Relaxed structures from a DFT study of Mn on Ga's site at the P core of the 30° Shockley partial in GaP (F-43m)

They can include metastable forms and reference structures, such as a clean host or a free molecule. Learned potentials proposed many of the starting structures, and made any amorphous part.

The host after the guest has left (288 Ga and 288 P atoms), relaxed in r2SCAN:
576
Lattice="20.6184 -18.908 0.9328 19.5518 18.908 -0.8187 0 0 15.4207" pbc="T T T"
P 12.012 9.032 -0.336
Ga 27.624 9.837 -0.276
P 16.533 5.892 -0.172
Ga 25.433 6.69 -0.182
P 18.738 9.033 -0.156
P 25.412 9.038 -0.195
Ga 14.253 9.815 -0.226
P 14.277 12.188 -0.207
P 21.072 2.743 -0.059
Ga 16.595 3.532 -0.107
Ga 23.277 3.537 -0.075
P 23.223 5.892 -0.137
Ga 18.76 6.674 -0.139
Ga 20.965 9.819 -0.147
P 20.968 12.177 -0.117
Ga 16.521 12.965 -0.133
Ga 23.193 12.967 -0.139
P 16.574 15.33 -0.058
P 23.212 15.322 -0.066
Ga 14.627 0.384 0.042
Ga 21.197 0.385 0.05
Ga 18.818 16.13 -0.026
P 12.473 -0.451 0.116
Ga 12.495 -2.816 0.26
Ga 25.811 -2.764 0.258
P 28.163 -6.686 0.404
Ga 10.323 -6.057 0.433
P 10.348 -3.75 0.443
P 30.422 -3.473 0.425
Ga 30.402 -5.869 0.499
P 8.074 -6.736 0.573
Ga 5.875 -2.783 0.71
Ga 32.69 -2.711 0.815
P 5.92 -0.418 0.909
Ga 3.767 0.407 0.949
P 39.58 -0.406 1.042
Ga 37.392 0.404 1.092
P 32.839 -0.352 1.186
P 4.061 2.761 1.171
Ga 6.346 3.504 1.27
P 6.389 5.879 1.344
Ga 33.16 3.625 1.439
P 33.203 5.965 1.474
Ga 8.642 6.64 1.514
P 10.989 2.68 1.636
P 30.949 2.896 1.624
Ga 28.746 6.753 1.628
P 28.746 9.085 1.635
Ga 10.891 9.839 1.567
P 9.221 -0.619 1.653
Ga 13.214 3.512 1.739
P 13.162 5.881 1.663
P 26.554 5.912 1.738
Ga 15.396 6.669 1.74
P 15.383 9.035 1.714
Ga 24.301 9.826 1.743
P 17.734 2.747 1.843
Ga 26.593 3.558 1.81
P 19.887 5.892 1.797
Ga 22.106 6.679 1.792
P 22.081 9.035 1.777
Ga 17.618 9.817 1.768
P 17.631 12.18 1.796
P 24.299 12.176 1.77
Ga 19.864 12.968 1.819
P 28.877 -0.396 1.938
P 24.397 2.749 1.86
Ga 19.948 3.534 1.858
P 19.903 15.328 1.892
Ga 22.133 16.132 1.883
P 15.703 -0.406 1.999
P 22.314 -0.407 1.997
Ga 11.324 0.347 1.988
Ga 17.894 0.391 1.98
Ga 24.51 0.392 1.981
P 17.999 -16.139 2.11
Ga 20.233 -15.342 2.088
P 20.234 -3.546 2.113
Ga 15.794 -2.763 2.117
Ga 22.452 -2.765 2.124
P 20.294 -12.982 2.164
Ga 15.871 -12.17 2.217
Ga 22.532 -12.202 2.185
P 15.871 -9.82 2.24
P 22.549 -9.838 2.209
Ga 18.093 -9.04 2.202
P 18.069 -6.684 2.185
P 24.775 -6.7 2.233
Ga 13.627 -5.925 2.242
Ga 20.291 -5.904 2.176
P 13.599 -3.574 2.191
P 26.965 -3.548 2.219
Ga 30.928 0.636 2.238
Ga 24.788 -9.067 2.264
Ga 27.009 -5.915 2.305
Ga 9.215 -2.906 2.32
Ga 29.19 -2.726 2.268
P 29.278 -9.88 2.403
Ga 11.432 -9.09 2.351
P 11.432 -6.763 2.356
P 31.53 -6.681 2.455
Ga 6.967 -5.943 2.522
Ga 33.78 -5.923 2.645
P 6.979 -3.599 2.587
P 33.833 -3.553 2.719
Ga 36.1 -2.781 2.814
P 2.669 -0.409 2.847
Ga 7.233 0.316 2.797
Ga 0.495 0.404 2.892
P 36.317 -0.418 3.01
Ga 34.138 0.376 3.084
P 7.515 2.672 3.183
P 34.247 2.761 3.31
Ga 32.098 6.744 3.423
Ga 9.795 3.42 3.507
P 9.777 5.82 3.466
P 29.86 6.031 3.546
P 12.015 9.033 3.517
Ga 29.877 3.715 3.561
Ga 12.011 6.649 3.567
Ga 14.256 9.815 3.63
Ga 27.629 9.852 3.582
P 14.278 12.186 3.648
P 14.37 2.739 3.702
P 27.727 2.765 3.719
Ga 16.591 3.531 3.75
P 16.533 5.893 3.683
P 23.227 5.896 3.721
Ga 18.76 6.675 3.717
Ga 25.438 6.697 3.67
P 18.74 9.036 3.699
P 25.417 9.047 3.661
Ga 20.967 9.823 3.708
P 20.974 12.182 3.736
Ga 16.521 12.964 3.727
Ga 23.2 12.977 3.712
P 21.075 2.745 3.8
Ga 23.281 3.539 3.781
P 16.574 15.328 3.807
P 23.236 15.331 3.778
Ga 18.817 16.128 3.838
P 19.004 -0.399 3.927
P 25.61 -0.407 3.935
Ga 14.549 0.383 3.892
Ga 21.206 0.389 3.918
Ga 27.795 0.387 3.877
P 21.326 -16.139 4.007
Ga 23.578 -15.35 4.036
Ga 19.113 -2.757 4.032
P 12.365 -0.424 3.959
Ga 16.907 -15.336 4.055
P 16.965 -12.976 4.127
P 23.642 -12.986 4.113
Ga 19.192 -12.19 4.1
P 19.202 -9.83 4.127
Ga 21.432 -9.051 4.133
P 21.412 -6.69 4.114
Ga 16.954 -5.899 4.114
Ga 23.642 -5.915 4.144
P 23.587 -3.553 4.074
P 16.904 -3.544 4.056
Ga 12.46 -2.783 4.099
Ga 25.809 -2.762 4.112
Ga 25.896 -12.23 4.196
P 25.918 -9.852 4.203
Ga 14.762 -9.036 4.179
P 14.741 -6.688 4.169
P 12.548 -9.83 4.267
Ga 28.16 -9.067 4.305
P 28.169 -6.681 4.254
Ga 10.303 -5.956 4.27
Ga 30.407 -5.852 4.343
P 10.285 -3.625 4.262
P 30.436 -3.454 4.253
P 8.076 -6.716 4.428
Ga 5.908 -2.759 4.554
Ga 32.727 -2.746 4.649
P 6.019 -0.406 4.713
Ga 31.008 0.632 4.735
Ga 3.839 0.386 4.759
P 39.576 -0.41 4.925
P 33.057 -0.414 5.026
Ga 37.395 0.403 4.971
P 4.077 2.75 5.015
Ga 6.37 3.467 5.113
P 6.399 5.857 5.189
Ga 33.193 3.632 5.256
P 33.215 5.971 5.324
P 30.999 2.879 5.427
Ga 8.647 6.633 5.361
Ga 10.891 9.84 5.419
P 9.073 -0.558 5.501
P 10.982 2.676 5.499
P 13.161 5.88 5.519
Ga 28.749 6.762 5.492
P 28.745 9.096 5.5
Ga 13.198 3.509 5.596
Ga 26.599 3.562 5.627
P 26.557 5.917 5.592
Ga 15.394 6.669 5.595
Ga 22.105 6.681 5.646
P 15.384 9.036 5.57
P 22.081 9.036 5.632
Ga 17.619 9.817 5.624
Ga 24.3 9.83 5.597
P 24.299 12.18 5.624
P 17.728 2.749 5.7
P 24.403 2.751 5.716
Ga 19.944 3.534 5.714
P 19.886 5.892 5.653
P 17.636 12.18 5.653
Ga 19.87 12.971 5.673
P 19.918 15.331 5.747
Ga 22.152 16.135 5.73
P 15.665 -0.398 5.844
P 29.082 -0.341 5.775
Ga 17.864 0.392 5.832
Ga 24.52 0.395 5.849
Ga 20.234 -15.341 5.945
P 22.32 -0.404 5.869
Ga 11.16 0.316 5.86
P 18.001 -16.138 5.964
P 20.297 -12.98 6.02
Ga 22.534 -12.197 6.04
P 18.07 -6.679 6.046
Ga 20.292 -5.901 6.035
P 13.569 -3.55 6.039
P 20.235 -3.542 5.975
Ga 15.769 -2.755 5.97
Ga 22.454 -2.762 5.983
Ga 15.88 -12.163 6.068
P 15.874 -9.813 6.099
P 22.554 -9.833 6.063
Ga 24.794 -9.06 6.115
Ga 18.096 -9.034 6.059
P 24.787 -6.69 6.085
Ga 13.613 -5.901 6.095
P 26.995 -3.528 6.065
Ga 29.225 -2.691 6.098
Ga 11.421 -9.049 6.198
P 11.407 -6.712 6.196
Ga 27.024 -5.901 6.153
Ga 9.171 -2.761 6.195
P 29.28 -9.883 6.254
P 31.529 -6.679 6.305
Ga 6.964 -5.929 6.377
P 6.975 -3.594 6.444
Ga 33.782 -5.935 6.504
P 33.836 -3.565 6.58
Ga 36.098 -2.779 6.678
P 2.718 -0.405 6.68
Ga 7.3 0.312 6.72
Ga 0.535 0.401 6.744
P 36.305 -0.413 6.898
Ga 34.138 0.436 6.934
P 7.505 2.687 7.061
P 34.258 2.791 7.158
P 9.777 5.83 7.322
Ga 32.099 6.757 7.263
Ga 9.779 3.431 7.354
Ga 29.881 3.641 7.351
P 29.881 5.98 7.39
Ga 12.01 6.653 7.42
P 12.016 9.037 7.372
Ga 27.626 9.861 7.439
P 16.53 5.893 7.539
Ga 25.435 6.697 7.521
P 25.415 9.048 7.515
Ga 14.257 9.815 7.488
P 14.282 12.186 7.508
P 14.361 2.74 7.558
P 27.719 2.788 7.565
Ga 16.581 3.531 7.605
Ga 23.278 3.541 7.63
P 23.224 5.897 7.576
Ga 18.757 6.675 7.572
P 18.739 9.036 7.556
Ga 20.966 9.824 7.563
P 20.976 12.183 7.593
Ga 16.526 12.965 7.583
Ga 23.201 12.979 7.566
P 23.237 15.333 7.637
Ga 14.515 0.382 7.748
Ga 27.894 0.441 7.661
P 21.07 2.745 7.655
P 16.583 15.33 7.664
Ga 18.832 16.13 7.693
P 12.332 -0.412 7.814
P 18.976 -0.397 7.784
P 25.698 -0.396 7.774
Ga 21.186 0.388 7.774
P 21.337 -16.14 7.858
Ga 23.59 -15.354 7.878
Ga 16.929 -15.329 7.911
P 16.884 -3.537 7.911
P 23.607 -3.544 7.926
Ga 19.098 -2.754 7.887
P 16.973 -12.972 7.98
P 23.648 -12.989 7.963
Ga 19.2 -12.187 7.955
Ga 25.901 -12.232 8.035
P 19.209 -9.827 7.982
Ga 14.754 -9.027 8.031
Ga 21.439 -9.047 7.987
P 14.725 -6.676 8.023
P 21.423 -6.685 7.967
Ga 16.943 -5.893 7.969
Ga 23.654 -5.908 7.996
Ga 12.434 -2.763 7.961
Ga 25.836 -2.757 7.957
P 25.92 -9.854 8.051
P 12.533 -9.808 8.117
P 28.167 -6.684 8.107
Ga 10.29 -5.922 8.127
P 10.257 -3.594 8.117
P 30.42 -3.468 8.106
Ga 28.161 -9.072 8.156
Ga 30.404 -5.869 8.198
P 8.072 -6.711 8.283
Ga 5.908 -2.76 8.407
Ga 32.692 -2.783 8.492
P 6.015 -0.401 8.586
Ga 3.842 0.393 8.616
P 32.958 -0.407 8.813
P 39.608 -0.409 8.787
Ga 37.419 0.403 8.832
P 4.074 2.757 8.87
Ga 6.355 3.506 8.955
P 6.393 5.883 9.044
Ga 33.221 3.646 9.106
Ga 30.98 0.644 9.223
P 33.213 5.978 9.169
Ga 8.646 6.639 9.214
P 30.992 2.924 9.305
Ga 28.76 6.743 9.331
P 28.747 9.084 9.346
Ga 10.892 9.837 9.275
P 10.974 2.686 9.352
Ga 13.191 3.512 9.45
P 13.159 5.883 9.375
P 26.559 5.92 9.444
P 15.384 9.037 9.428
P 9.074 -0.541 9.508
Ga 26.592 3.569 9.485
P 19.881 5.889 9.508
Ga 15.392 6.669 9.452
Ga 22.1 6.679 9.5
P 22.078 9.034 9.488
Ga 17.619 9.819 9.48
Ga 24.297 9.827 9.451
P 17.637 12.183 9.51
P 24.296 12.177 9.48
Ga 19.872 12.972 9.53
P 17.718 2.746 9.555
P 24.403 2.751 9.564
Ga 19.936 3.531 9.567
P 19.924 15.333 9.608
Ga 22.161 16.137 9.59
P 15.618 -0.397 9.717
P 22.343 -0.403 9.702
P 28.993 -0.386 9.695
Ga 11.16 0.335 9.731
Ga 17.831 0.388 9.692
Ga 24.55 0.396 9.678
P 18.012 -16.138 9.822
Ga 20.247 -15.343 9.799
P 20.241 -3.542 9.821
Ga 15.751 -2.752 9.83
Ga 22.462 -2.761 9.831
P 20.302 -12.982 9.875
Ga 15.885 -12.162 9.919
Ga 22.54 -12.2 9.892
P 15.875 -9.814 9.945
P 22.557 -9.835 9.918
Ga 18.099 -9.035 9.91
P 18.073 -6.68 9.892
P 24.787 -6.692 9.939
Ga 20.296 -5.9 9.885
P 13.544 -3.541 9.902
P 26.993 -3.535 9.925
Ga 24.795 -9.062 9.966
Ga 13.6 -5.893 9.955
Ga 27.023 -5.91 10.01
Ga 29.235 -2.754 9.983
P 29.279 -9.879 10.111
Ga 11.411 -9.026 10.058
P 11.384 -6.677 10.067
Ga 9.158 -2.758 10.065
P 31.527 -6.681 10.162
Ga 6.96 -5.937 10.23
P 6.972 -3.603 10.298
Ga 33.779 -5.931 10.358
P 33.823 -3.554 10.433
Ga 36.09 -2.783 10.526
Ga 7.249 0.368 10.544
P 2.753 -0.403 10.559
Ga 0.554 0.399 10.617
P 36.257 -0.409 10.729
Ga 34.091 0.455 10.783
P 7.479 2.72 10.907
P 34.25 2.802 11.018
Ga 32.105 6.743 11.117
Ga 9.763 3.432 11.198
P 9.772 5.83 11.181
P 29.878 5.986 11.249
P 12.014 9.035 11.23
Ga 29.845 3.659 11.259
Ga 12.008 6.649 11.277
Ga 14.253 9.818 11.343
Ga 27.631 9.85 11.29
P 14.348 2.733 11.415
P 27.696 2.788 11.43
P 16.525 5.886 11.395
P 23.225 5.896 11.427
Ga 18.754 6.671 11.428
Ga 25.435 6.698 11.377
P 18.738 9.032 11.41
P 25.416 9.048 11.369
Ga 20.966 9.822 11.419
P 14.275 12.193 11.365
P 20.977 12.181 11.449
Ga 16.52 12.968 11.437
Ga 23.204 12.975 11.424
P 21.072 2.744 11.503
Ga 16.576 3.523 11.463
Ga 23.277 3.541 11.483
P 16.57 15.335 11.518
P 23.245 15.334 11.499
Ga 18.819 16.131 11.544
P 18.997 -0.402 11.612
P 25.662 -0.406 11.637
Ga 14.47 0.376 11.641
Ga 21.201 0.387 11.606
Ga 27.834 0.448 11.593
P 21.338 -16.141 11.72
Ga 23.589 -15.354 11.734
Ga 19.106 -2.759 11.733
P 12.249 -0.417 11.735
Ga 16.933 -15.328 11.765
P 16.969 -12.971 11.835
P 23.646 -12.989 11.822
Ga 19.2 -12.188 11.808
P 19.207 -9.829 11.834
Ga 21.438 -9.049 11.841
P 21.42 -6.687 11.82
Ga 16.949 -5.9 11.817
P 16.895 -3.545 11.752
P 23.601 -3.549 11.78
Ga 12.426 -2.765 11.839
Ga 25.83 -2.768 11.821
Ga 25.895 -12.22 11.892
P 25.916 -9.847 11.909
Ga 14.76 -9.037 11.88
P 14.733 -6.689 11.864
Ga 23.651 -5.914 11.852
P 12.54 -9.827 11.953
Ga 28.159 -9.072 12.013
P 28.164 -6.686 11.967
Ga 10.267 -5.89 12.018
P 10.219 -3.528 12.033
P 30.419 -3.482 11.983
P 8.066 -6.716 12.14
Ga 30.404 -5.882 12.062
Ga 5.926 -2.787 12.265
Ga 32.689 -2.774 12.358
P 6.102 -0.422 12.451
Ga 3.897 0.393 12.498
P 39.563 -0.405 12.626
P 32.926 -0.396 12.68
Ga 37.366 0.407 12.685
P 4.08 2.76 12.73
Ga 6.346 3.531 12.812
P 6.39 5.898 12.902
Ga 33.209 3.642 12.983
P 33.208 5.975 13.03
Ga 8.644 6.645 13.072
Ga 10.892 9.838 13.133
Ga 30.951 0.646 13.164
P 10.937 2.66 13.22
P 30.978 2.927 13.184
P 13.147 5.865 13.233
Ga 28.752 6.74 13.198
P 28.747 9.076 13.199
Ga 13.184 3.488 13.309
P 26.551 5.919 13.3
Ga 15.386 6.659 13.306
P 15.379 9.028 13.28
P 22.077 9.031 13.342
Ga 17.615 9.813 13.333
Ga 24.297 9.819 13.308
P 24.29 12.169 13.34
P 17.731 2.745 13.405
P 24.39 2.748 13.418
Ga 19.946 3.531 13.42
Ga 26.576 3.571 13.363
P 19.885 5.889 13.361
Ga 22.103 6.676 13.355
P 17.634 12.178 13.36
Ga 19.868 12.968 13.382
Ga 22.148 16.135 13.442
P 15.688 -0.409 13.535
Ga 17.882 0.388 13.525
Ga 24.509 0.392 13.539
P 19.914 15.33 13.455
P 22.314 -0.409 13.552
P 28.962 -0.395 13.565
P 17.998 -16.137 13.682
Ga 20.238 -15.343 13.655
P 20.296 -12.982 13.73
Ga 22.534 -12.2 13.748
P 18.07 -6.684 13.746
Ga 20.292 -5.905 13.739
P 13.581 -3.571 13.737
P 20.235 -3.546 13.673
Ga 15.78 -2.765 13.675
Ga 22.454 -2.766 13.685
Ga 11.169 0.339 13.728
Ga 15.881 -12.166 13.778
P 15.872 -9.818 13.8
P 22.552 -9.836 13.774
Ga 24.791 -9.064 13.827
Ga 18.096 -9.039 13.765
P 24.782 -6.695 13.798
Ga 13.62 -5.922 13.8
P 26.982 -3.539 13.789
Ga 11.424 -9.074 13.894
P 11.415 -6.739 13.885
Ga 27.018 -5.914 13.871
Ga 29.225 -2.762 13.858
P 29.278 -9.876 13.968
P 31.527 -6.682 14.024
Ga 6.956 -5.961 14.093
Ga 9.167 -2.889 14.074
Ga 33.773 -5.917 14.218
P 6.951 -3.622 14.18
P 33.81 -3.539 14.303
Ga 36.078 -2.774 14.383
P 2.725 -0.403 14.389
Ga 0.533 0.402 14.441
Ga 7.067 0.384 14.467
P 36.217 -0.401 14.59
Ga 34.027 0.445 14.717
P 9.16 -0.607 14.786
P 7.458 2.722 14.759
P 34.231 2.8 14.894
P 9.765 5.831 15.038
Ga 32.095 6.735 14.986
Ga 9.759 3.437 15.074
P 29.867 5.981 15.108
Ga 12.006 6.647 15.134
Ga 29.845 3.647 15.158
P 14.375 2.733 15.267
P 27.686 2.78 15.283
P 18.995 -0.402 15.476
P 25.618 -0.407 15.479
Ga 27.791 0.433 15.45
P 21.334 -16.14 15.571
Ga 23.584 -15.351 15.593
Ga 16.912 -15.331 15.627
P 23.588 -3.553 15.635
P 16.901 -3.549 15.61
Ga 19.11 -2.759 15.59
P 16.962 -12.974 15.694
P 23.643 -12.988 15.676
Ga 19.192 -12.191 15.666
P 19.202 -9.831 15.691
Ga 21.433 -9.052 15.698
Ga 14.758 -9.045 15.74
P 14.737 -6.696 15.724
P 21.414 -6.691 15.677
Ga 16.952 -5.904 15.674
Ga 23.643 -5.916 15.709
Ga 25.893 -12.224 15.757
P 25.915 -9.85 15.769
P 12.539 -9.834 15.814
Ga 28.158 -9.07 15.872
